Relaxed surfaces of InZnGaO4 (P21/m)

Miller indices refer to the conventional cell with roughly a = 5.7 Å, b = 3.3 Å, c = 8.8 Å, beta = 102.5°. A slab's termination, or an adsorbate's site, needn't be the most stable one. Unless it was free, the lattice is the bulk crystal's, which may come from another functional.

A (010) slab (8 Ga, 8 In, 32 O and 8 Zn atoms), relaxed in r2SCAN+rVV10:
56
Lattice="5.7472 0 0 -1.9353 8.5507 0 0 0 25.788" pbc="T T F"
O 4.371 3.468 7.023
O -1.688 7.503 7.059
In 4.31 0.123 7.224
O 2.544 1.221 7.153
O 2.203 5 7.2
Zn 4.12 5.533 7.225
Ga 2.63 3.113 7.402
In -0.544 8.538 8.643
Zn -0.467 3.115 8.727
O 1.374 7.489 8.697
O 5.291 1.098 8.794
O -0.425 5.298 8.775
Ga 1.376 5.57 8.751
O 1.524 3.179 8.925
O 2.42 0.991 10.424
O 4.193 3.332 10.405
O 2.256 5.364 10.406
Zn 4.279 5.509 10.43
O -1.459 7.515 10.361
In 2.406 8.54 10.437
Ga 2.429 2.873 10.502
Ga 1.398 5.568 12.05
O 5.287 1.055 12.066
Zn -0.498 3.055 12.052
O 1.545 3.296 12.087
O -0.403 5.241 12.07
O 1.431 7.478 12.102
In -0.525 8.475 12.052
In 4.337 0.076 13.736
O 2.381 1.073 13.686
Ga 2.414 2.983 13.738
O 4.215 3.309 13.718
O 2.267 5.254 13.701
Zn 4.31 5.496 13.736
O -1.475 7.496 13.722
Ga 1.383 5.678 15.286
In 1.406 0.011 15.351
O 5.271 1.035 15.427
Zn -0.467 3.041 15.358
O 1.556 3.187 15.382
O -0.381 5.219 15.383
O 1.392 7.559 15.364
O 2.288 5.372 16.863
Ga 2.436 2.981 17.037
O 4.237 3.253 17.013
O -1.479 7.452 16.994
In 4.356 0.013 17.145
O 2.438 1.062 17.091
Zn 4.279 5.436 17.061
Ga 1.182 5.438 18.386
Zn -0.309 3.018 18.563
O 1.608 3.551 18.588
O 1.268 7.33 18.635
In -0.498 8.427 18.564
O 5.5 1.047 18.729
O -0.559 5.083 18.765

A (010) slab (12 Ga, 12 In, 48 O and 12 Zn atoms), relaxed in r2SCAN+rVV10 with the first 28 atoms held:
84
Lattice="5.7472 0 0 -1.9353 8.5507 0 0 0 32.3297" pbc="T T F"
In 4.336 0.034 13.712
O 2.391 1.061 13.712
Ga 2.406 2.968 13.712
O 4.19 3.32 13.712
O 2.275 5.275 13.712
Zn 4.312 5.501 13.712
O -1.466 7.502 13.712
O 5.278 1.049 15.347
Zn -0.501 3.049 15.347
O 1.537 3.276 15.347
O -0.379 5.231 15.347
Ga 1.406 5.583 15.347
O 1.42 7.49 15.347
In -0.524 8.517 15.347
In 4.336 0.034 16.983
O 2.391 1.061 16.983
Ga 2.406 2.968 16.983
O 4.19 3.32 16.983
O 2.275 5.275 16.983
Zn 4.312 5.501 16.983
O -1.466 7.502 16.983
O 5.278 1.049 18.618
Zn -0.501 3.049 18.618
O 1.537 3.276 18.618
O -0.379 5.231 18.618
Ga 1.406 5.583 18.618
O 1.42 7.49 18.618
In -0.524 8.517 18.618
O 4.372 3.477 7.01
O -1.684 7.51 7.049
O 2.547 1.227 7.145
In 4.311 0.125 7.214
O 2.206 5.011 7.195
Zn 4.124 5.541 7.216
Ga 2.632 3.12 7.39
In -0.541 8.543 8.635
Zn -0.469 3.122 8.715
O 1.378 7.493 8.694
O 5.294 1.105 8.779
O -0.424 5.307 8.767
Ga 1.379 5.571 8.752
O 1.522 3.191 8.911
In 4.342 0.005 10.422
O 2.417 1.006 10.415
O 4.193 3.335 10.393
O 2.256 5.352 10.411
Zn 4.28 5.519 10.422
O -1.459 7.524 10.354
Ga 2.426 2.894 10.489
Zn -0.511 3.056 12.05
In -0.525 8.495 12.044
O 5.282 1.058 12.055
O 1.536 3.29 12.078
O -0.397 5.235 12.056
Ga 1.402 5.574 12.062
O 1.423 7.483 12.077
In 4.337 0.055 20.286
O 2.389 1.067 20.253
Ga 2.41 2.977 20.268
O 4.209 3.316 20.273
O 2.276 5.261 20.251
Zn 4.323 5.495 20.28
O -1.47 7.493 20.275
Ga 1.386 5.657 21.841
Zn -0.469 3.032 21.907
O 1.556 3.199 21.919
O -0.382 5.216 21.937
O 1.395 7.544 21.915
In -0.53 8.546 21.908
O 5.271 1.026 21.976
O 2.29 5.36 23.419
O 2.434 1.057 23.635
Ga 2.433 2.98 23.578
O 4.236 3.244 23.563
Zn 4.281 5.429 23.615
O -1.482 7.445 23.551
In 4.353 0.008 23.694
Ga 1.18 5.431 24.94
Zn -0.312 3.01 25.114
O 1.606 3.54 25.135
In -0.5 8.426 25.116
O 1.265 7.324 25.184
O 5.496 1.041 25.281
O -0.56 5.074 25.32
